Relaxed structures: Fm-3m PbF2(110) on P3221 SiO2(10-11)

4 cells of PbF2(110) on 3 of SiO2(10-11), with [1-1-2] along [2-1-1-3]; the film is strained by +1.3% and +0.5% in the plane and −0.9% along its normal. The learned potential PET-MAD placed the film on the substrate, for up to three pairs of terminations. DFT then relaxed up to 6 Å on each side of the interface, with the rest of the substrate held and the rest of the film rigid, and the same atoms of each slab alone.

The interface (72 F, 108 O, 36 Pb and 54 Si atoms), relaxed in r2SCAN+rVV10:
270
Lattice="2.437 6.8404 0 -12.185 6.8404 0 0 0 50.4" pbc="T T F"
O -8.968 6.982 6.575
O -4.094 6.982 6.575
O 0.78 6.982 6.575
O -6.568 5.485 6.722
O -1.694 5.485 6.722
O -9.005 12.325 6.722
Si -7.606 6.693 7.185
Si -2.732 6.693 7.185
Si 2.142 6.693 7.185
O -3.172 3.316 7.307
O -10.483 10.157 7.307
O -5.609 10.157 7.307
Si -6.869 4.304 7.765
Si -1.995 4.304 7.765
Si -9.306 11.144 7.765
O -11.675 7.887 7.919
O -6.801 7.887 7.919
O -1.927 7.887 7.919
Si -4.204 2.579 8.312
Si 0.67 2.579 8.312
O -5.615 3.442 8.329
O -0.741 3.442 8.329
Si -6.641 9.419 8.312
O -8.052 10.282 8.329
O -7.765 5.482 8.764
O -2.891 5.482 8.764
O -10.202 12.323 8.764
O -3.419 2.608 9.762
O -10.73 9.449 9.762
O -5.856 9.449 9.762
O -8.772 7.538 10.133
O -3.898 7.538 10.133
O 0.976 7.538 10.133
Si -8.576 5.924 10.154
Si -3.702 5.924 10.154
Si 1.172 5.924 10.154
O -5.158 5.261 10.355
O -0.284 5.261 10.355
O -7.595 12.101 10.355
Si -2.355 1.904 10.772
Si -9.666 8.745 10.772
Si -4.792 8.745 10.772
O -7.618 5.372 11.33
O -2.744 5.372 11.33
O -10.055 12.213 11.33
O -1.33 3.045 11.351
O -8.641 9.886 11.351
O -3.767 9.886 11.351
Si -6.179 4.657 11.477
Si -1.305 4.657 11.477
Si -8.616 11.497 11.477
O -10.51 8.105 11.987
O -5.636 8.105 11.987
O -0.762 8.105 11.987
O -5.636 5.041 12.946
O -0.762 5.041 12.946
O -8.073 11.881 12.946
Si -11.053 8.488 13.456
Si -6.179 8.488 13.456
Si -1.305 8.488 13.456
O -3.767 3.26 13.582
O 1.107 3.26 13.582
O -6.204 10.1 13.582
O -0.345 1.033 13.651
O -7.656 7.874 13.651
O -2.782 7.874 13.651
Si -4.701 4.455 14.127
Si 0.173 4.455 14.127
Si -7.138 11.295 14.127
O -10.093 7.877 14.604
O -5.219 7.877 14.604
O -0.345 7.877 14.604
O -8.641 5.65 14.672
O -3.767 5.65 14.672
O 1.107 5.65 14.672
Si -8.616 7.262 14.799
Si -3.742 7.262 14.799
Si 1.132 7.262 14.799
O -5.636 3.869 15.309
O -0.762 3.869 15.309
O -8.073 10.709 15.309
O -0.762 0.805 16.267
O -8.073 7.645 16.267
O -3.199 7.645 16.267
Si -6.179 4.253 16.777
Si -1.305 4.253 16.777
Si -8.616 11.093 16.777
O -6.204 5.864 16.904
O -1.33 5.864 16.904
O -8.641 12.705 16.904
O -2.782 3.638 16.972
O -10.093 10.478 16.972
O -5.219 10.478 16.972
Si -12.012 7.059 17.449
Si -7.138 7.059 17.449
Si -2.264 7.059 17.449
O -5.219 3.641 17.925
O -0.345 3.641 17.925
O -7.656 10.481 17.925
O -11.078 8.255 17.994
O -6.204 8.255 17.994
O -1.33 8.255 17.994
Si -3.742 3.026 18.12
Si -11.053 9.866 18.12
Si -6.179 9.866 18.12
O -8.073 6.474 18.63
O -3.199 6.474 18.63
O 1.675 6.474 18.63
O -3.199 3.41 19.589
O -10.51 10.25 19.589
O -5.636 10.25 19.589
Si -8.594 6.873 20.101
Si -3.691 6.873 20.121
Si 1.167 6.856 20.117
O -1.309 1.634 20.199
O -8.595 8.49 20.192
O -3.73 8.489 20.231
O -5.173 6.282 20.341
O -0.285 6.217 20.402
O -10.065 6.281 20.36
Si -9.527 9.683 20.732
Si -2.261 2.807 20.757
Si -4.666 9.693 20.754
O -7.632 6.255 21.234
O -6.154 4.044 21.269
O -1.358 4.008 21.332
O -2.724 6.285 21.279
O 2.147 6.284 21.262
O -8.601 10.873 21.291
Si -6.159 5.65 21.45
Si -1.276 5.612 21.532
Si -8.581 12.48 21.5
O -3.187 2.133 21.913
O -10.47 9.093 21.915
O -5.588 9.164 21.966
O -5.708 6.011 22.948
O -0.767 5.894 23.045
O -10.52 5.961 22.994
Si -3.797 2.554 23.343
Si -10.974 9.647 23.331
O -3.894 4.155 23.377
O 1.387 4.403 23.416
O -7.657 8.683 23.427
Si -6.206 9.43 23.423
O -0.333 2.444 23.597
O -2.776 8.652 23.59
O -6.355 10.992 23.759
Si -4.844 5.264 24.107
Si 0.428 5.542 24.111
O 1.336 6.89 24.264
Si -7.335 12.184 24.314
O -2.796 2.066 24.535
O -5.256 8.703 24.53
O -10.088 8.926 24.498
Si -1.253 1.599 24.594
O -3.831 6.431 24.648
Si -8.655 8.191 24.572
Si -3.806 8.026 24.652
O -8.773 6.606 24.76
O -5.726 4.591 25.233
O -8.238 11.738 25.526
O 0.014 5.059 25.574
F -8.001 8.749 25.938
F -0.811 1.893 26.097
F -3.267 8.357 26.133
Pb -9.944 10.905 26.814
Pb -5.338 3.888 27.27
F 2.023 6.339 27.278
Pb -0.281 6.627 27.334
Pb -7.906 6.664 27.549
F -5.124 11.076 27.549
F -5.434 6.126 27.627
F -9.768 8.085 28.029
F 0.253 4.767 28.438
F -8.975 11.093 29.143
F -1.822 6.177 29.313
Pb -11.405 7.005 29.348
F 0.674 7.738 29.297
F -6.772 7.752 29.336
Pb -1.592 3.558 29.44
F -8.965 5.875 29.497
Pb -4.131 6.954 29.507
Pb -6.519 10.282 29.457
F -4.079 4.553 29.599
F -4.173 9.519 29.561
F 0.38 2.423 29.924
Pb -10.187 10.38 31.346
F -2.843 2.681 31.401
F -0.615 4.442 31.357
F -5.322 6.202 31.429
Pb -0.408 6.977 31.417
F -5.389 11.17 31.428
Pb -5.314 3.517 31.466
F 1.938 6.082 31.504
Pb -7.812 6.967 31.527
F -10.101 7.81 31.487
F -2.845 7.835 31.512
F -7.776 9.527 31.472
F -1.666 0.99 33.531
F 0.755 2.692 33.532
Pb -1.675 3.548 33.533
F -4.103 4.41 33.531
F -8.993 6.112 33.532
F -1.682 6.112 33.532
Pb -11.423 6.968 33.533
Pb -4.112 6.968 33.533
F -6.54 7.83 33.531
F -4.119 9.532 33.532
Pb -6.549 10.389 33.533
F -8.977 11.251 33.531
F -2.9 2.692 35.596
Pb -5.33 3.548 35.597
F -7.758 4.41 35.595
F -0.447 4.41 35.595
F -5.337 6.112 35.596
F 1.974 6.112 35.596
Pb -7.767 6.968 35.597
Pb -0.456 6.968 35.597
F -10.195 7.83 35.595
F -2.884 7.83 35.595
F -7.774 9.532 35.596
Pb -10.204 10.389 35.597
F -1.666 0.99 37.66
F 0.755 2.692 37.66
Pb -1.675 3.548 37.661
F -4.103 4.41 37.66
F -8.993 6.112 37.66
F -1.682 6.112 37.66
Pb -11.423 6.968 37.661
Pb -4.112 6.968 37.661
F -6.54 7.83 37.66
F -4.119 9.532 37.66
Pb -6.549 10.389 37.661
F -8.977 11.251 37.66
F -2.915 2.691 39.707
Pb -5.333 3.552 39.69
F -7.74 4.414 39.704
F -0.429 4.414 39.704
F -5.352 6.111 39.707
F 1.959 6.111 39.707
Pb -7.77 6.972 39.69
Pb -0.459 6.972 39.69
F -10.177 7.834 39.704
F -2.866 7.834 39.704
F -7.789 9.531 39.707
Pb -10.207 10.392 39.69
F 0.819 2.734 41.889
Pb -1.677 3.546 41.919
F -4.163 4.368 41.888
F -8.929 6.154 41.889
F -1.618 6.154 41.889
Pb -11.425 6.966 41.919
Pb -4.114 6.966 41.919
F -6.6 7.788 41.888
F 0.711 7.788 41.888
F -4.055 9.575 41.889
Pb -6.551 10.386 41.919
F -9.037 11.208 41.888
F -2.974 2.646 43.718
F -7.681 4.459 43.714
F -0.37 4.459 43.714
F -5.411 6.066 43.718
F 1.9 6.066 43.718
F -10.118 7.879 43.714
F -2.807 7.879 43.714
F -7.848 9.486 43.718
Pb -5.322 3.536 43.767
Pb -7.76 6.956 43.767
Pb -0.448 6.956 43.767
Pb -10.197 10.376 43.767

The strained slab of Fm-3m PbF2(110) alone (72 F and 36 Pb atoms), relaxed in r2SCAN+rVV10:
108
Lattice="2.437 6.8404 0 -12.185 6.8404 0 0 0 30.24" pbc="T T F"
F -2.975 2.643 7.036
Pb -5.316 3.543 6.98
F -7.67 4.47 7.033
F -0.368 4.46 7.036
F -5.414 6.061 7.048
F 1.895 6.055 7.035
Pb -7.753 6.971 6.981
Pb -0.445 6.963 6.977
F -10.119 7.878 7.031
F -2.808 7.878 7.017
F -7.844 9.485 7.035
Pb -10.191 10.379 6.989
F 0.812 2.726 8.843
Pb -1.673 3.547 8.823
F -4.156 4.369 8.835
F -1.624 6.148 8.834
F -8.932 6.155 8.837
Pb -11.421 6.971 8.822
Pb -4.105 6.972 8.821
F -6.586 7.793 8.837
F 0.717 7.788 8.836
F -4.057 9.576 8.838
Pb -6.542 10.395 8.821
F -9.03 11.214 8.849
F -2.92 2.684 11.031
Pb -5.33 3.548 11.042
F -7.734 4.422 11.034
F -0.429 4.412 11.032
F -5.356 6.107 11.034
F 1.952 6.108 11.023
Pb -7.768 6.976 11.043
Pb -0.456 6.967 11.04
F -10.175 7.833 11.035
F -2.862 7.829 11.028
F -7.782 9.528 11.026
Pb -10.201 10.389 11.051
F -1.664 0.99 13.058
F 0.757 2.692 13.059
Pb -1.673 3.549 13.06
F -4.101 4.411 13.058
F -8.991 6.112 13.059
F -1.68 6.112 13.059
Pb -11.421 6.969 13.06
Pb -4.11 6.969 13.06
F -6.538 7.831 13.058
F -4.117 9.533 13.059
Pb -6.547 10.389 13.06
F -8.975 11.251 13.058
F -2.898 2.692 15.123
Pb -5.328 3.549 15.124
F -7.756 4.411 15.122
F -0.445 4.411 15.122
F -5.335 6.112 15.123
F 1.976 6.112 15.123
Pb -7.765 6.969 15.124
Pb -0.454 6.969 15.124
F -10.193 7.831 15.122
F -2.882 7.831 15.122
F -7.772 9.533 15.123
Pb -10.202 10.389 15.124
F -1.664 0.99 17.187
F 0.757 2.692 17.187
Pb -1.673 3.549 17.189
F -4.101 4.411 17.187
F -8.991 6.112 17.187
F -1.68 6.112 17.187
Pb -11.421 6.969 17.189
Pb -4.11 6.969 17.189
F -6.538 7.831 17.187
F -4.117 9.533 17.187
Pb -6.547 10.389 17.189
F -8.975 11.251 17.187
F -2.913 2.691 19.234
Pb -5.331 3.552 19.217
F -7.738 4.414 19.231
F -0.427 4.414 19.231
F -5.35 6.112 19.234
F 1.961 6.112 19.234
Pb -7.768 6.972 19.217
Pb -0.457 6.972 19.217
F -10.175 7.835 19.231
F -2.864 7.835 19.231
F -7.787 9.532 19.234
Pb -10.205 10.393 19.217
F 0.821 2.735 21.416
Pb -1.675 3.546 21.446
F -4.161 4.368 21.415
F -8.927 6.155 21.416
F -1.616 6.155 21.416
Pb -11.423 6.967 21.446
Pb -4.112 6.967 21.446
F -6.598 7.788 21.415
F 0.713 7.788 21.415
F -4.053 9.575 21.416
Pb -6.549 10.387 21.446
F -9.035 11.209 21.415
F -2.972 2.646 23.245
F -7.679 4.46 23.241
F -0.368 4.46 23.241
F -5.409 6.066 23.245
F 1.902 6.066 23.245
F -10.116 7.88 23.241
F -2.805 7.88 23.241
F -7.846 9.486 23.245
Pb -5.321 3.537 23.294
Pb -7.758 6.957 23.294
Pb -0.446 6.957 23.294
Pb -10.194 10.377 23.294
